Relaxed crystal structures

CaAg3Al2 (P6/mmm), relaxed in r2SCAN:
{"group": "P6/mmm", "cell": {"a": 5.66, "c": 4.259}, "sites": [["Ca", "1a", 0, 0, 0], ["Al", "2c", "1/3", "2/3", 0], ["Ag", "3g", 0.5, 0, 0.5]]}

Ca2Ag9Al8 (R-3m), relaxed in r2SCAN:
{"group": "R-3m", "cell": {"a": 9.312, "c": 13.917}, "sites": [["Ca", "6c", 0, 0, 0.3411], ["Al", "6c", 0, 0, 0.0944], ["Ag", "9d", 0.5, 0, 0.5], ["Ag", "18f", 0.3246, 0, 0], ["Al", "18h", 0.5004, 0.4996, 0.1605]]}

Ca2Ag9Al8 (R-3m), relaxed in r2SCAN:
{"group": "R-3m", "cell": {"a": 9.543, "c": 13.252}, "sites": [["Ca", "6c", 0, 0, 0.3471], ["Al", "6c", 0, 0, 0.0994], ["Ag", "9d", 0.5, 0, 0.5], ["Al", "18f", 0.2906, 0, 0], ["Ag", "18h", 0.4988, 0.5012, 0.1451]]}

Ca2Ag6Zn11 (R-3m), relaxed in r2SCAN:
{"group": "R-3m", "cell": {"a": 9.284, "c": 12.983}, "sites": [["Ca", "6c", 0, 0, 0.3467], ["Zn", "6c", 0, 0, 0.0988], ["Zn", "9d", 0.5, 0, 0.5], ["Zn", "18f", 0.2833, 0, 0], ["Ag", "18h", 0.5039, 0.4961, 0.1411]]}

Ca2Ag3Zn14 (R-3m), relaxed in r2SCAN:
{"group": "R-3m", "cell": {"a": 9.078, "c": 13.27}, "sites": [["Ca", "6c", 0, 0, 0.3401], ["Zn", "6c", 0, 0, 0.0977], ["Ag", "9d", 0.5, 0, 0.5], ["Zn", "18f", 0.2971, 0, 0], ["Zn", "18h", 0.4947, 0.5053, 0.1545]]}

Ca2Ag11Al6 (R-3m), relaxed in r2SCAN:
{"group": "R-3m", "cell": {"a": 9.609, "c": 13.149}, "sites": [["Ca", "6c", 0, 0, 0.3454], ["Ag", "6c", 0, 0, 0.1035], ["Ag", "9d", 0.5, 0, 0.5], ["Al", "18f", 0.292, 0, 0], ["Ag", "18h", 0.4977, 0.5023, 0.1436]]}

Ca2Mg15Ag2 (R-3m), relaxed in r2SCAN:
{"group": "R-3m", "cell": {"a": 10.188, "c": 15.181}, "sites": [["Ca", "6c", 0, 0, 0.3291], ["Ag", "6c", 0, 0, 0.0978], ["Mg", "9d", 0.5, 0, 0.5], ["Mg", "18f", 0.2956, 0, 0], ["Mg", "18h", 0.5008, 0.4992, 0.1531]]}

Ca2Ag3Al14 (R-3m), relaxed in r2SCAN:
{"group": "R-3m", "cell": {"a": 9.475, "c": 13.451}, "sites": [["Ca", "6c", 0, 0, 0.3449], ["Al", "6c", 0, 0, 0.0976], ["Ag", "9d", 0.5, 0, 0.5], ["Al", "18f", 0.2946, 0, 0], ["Al", "18h", 0.4969, 0.5031, 0.1525]]}

CaAg3Si2 (P6/mmm), relaxed in r2SCAN:
{"group": "P6/mmm", "cell": {"a": 5.681, "c": 4.13}, "sites": [["Ca", "1a", 0, 0, 0], ["Si", "2c", "1/3", "2/3", 0], ["Ag", "3g", 0.5, 0, 0.5]]}

Ca2Cu15Ag2 (R-3m), relaxed in r2SCAN:
{"group": "R-3m", "cell": {"a": 8.638, "c": 12.43}, "sites": [["Ca", "6c", 0, 0, 0.3468], ["Ag", "6c", 0, 0, 0.105], ["Cu", "9d", 0.5, 0, 0.5], ["Cu", "18f", 0.3012, 0, 0], ["Cu", "18h", 0.4989, 0.5011, 0.1557]]}

Ca2Ag6Al11 (R-3m), relaxed in r2SCAN:
{"group": "R-3m", "cell": {"a": 9.386, "c": 13.483}, "sites": [["Ca", "6c", 0, 0, 0.3411], ["Al", "6c", 0, 0, 0.0981], ["Al", "9d", 0.5, 0, 0.5], ["Al", "18f", 0.2981, 0, 0], ["Ag", "18h", 0.5053, 0.4947, 0.1515]]}

Ca2Ag3Zn14 (R3m), relaxed in r2SCAN:
{"group": "R3m", "cell": {"a": 9.097, "c": 13.056}, "sites": [["Ca", "3a", 0, 0, 0.343], ["Ca", "3a", 0, 0, 0.6601], ["Zn", "3a", 0, 0, 0.1041], ["Zn", "3a", 0, 0, 0.9055], ["Zn", "9b", 0.5033, 0.4967, 0.5011], ["Zn", "18c", 0.2908, -0.0006, 0.0002], ["Ag", "9b", 0.4975, 0.5025, 0.15], ["Zn", "9b", 0.4977, 0.5023, 0.8507]]}

Ca2Ag3Al14 (R3m), relaxed in r2SCAN:
{"group": "R3m", "cell": {"a": 9.273, "c": 13.929}, "sites": [["Ca", "3a", 0, 0, 0.342], ["Ca", "3a", 0, 0, 0.675], ["Al", "3a", 0, 0, 0.1052], ["Al", "3a", 0, 0, 0.9114], ["Al", "9b", 0.5015, 0.4985, 0.5094], ["Al", "18c", 0.2937, -0.0006, 0.0098], ["Ag", "9b", 0.4992, 0.5008, 0.1568], ["Al", "9b", 0.5035, 0.4965, 0.8572]]}
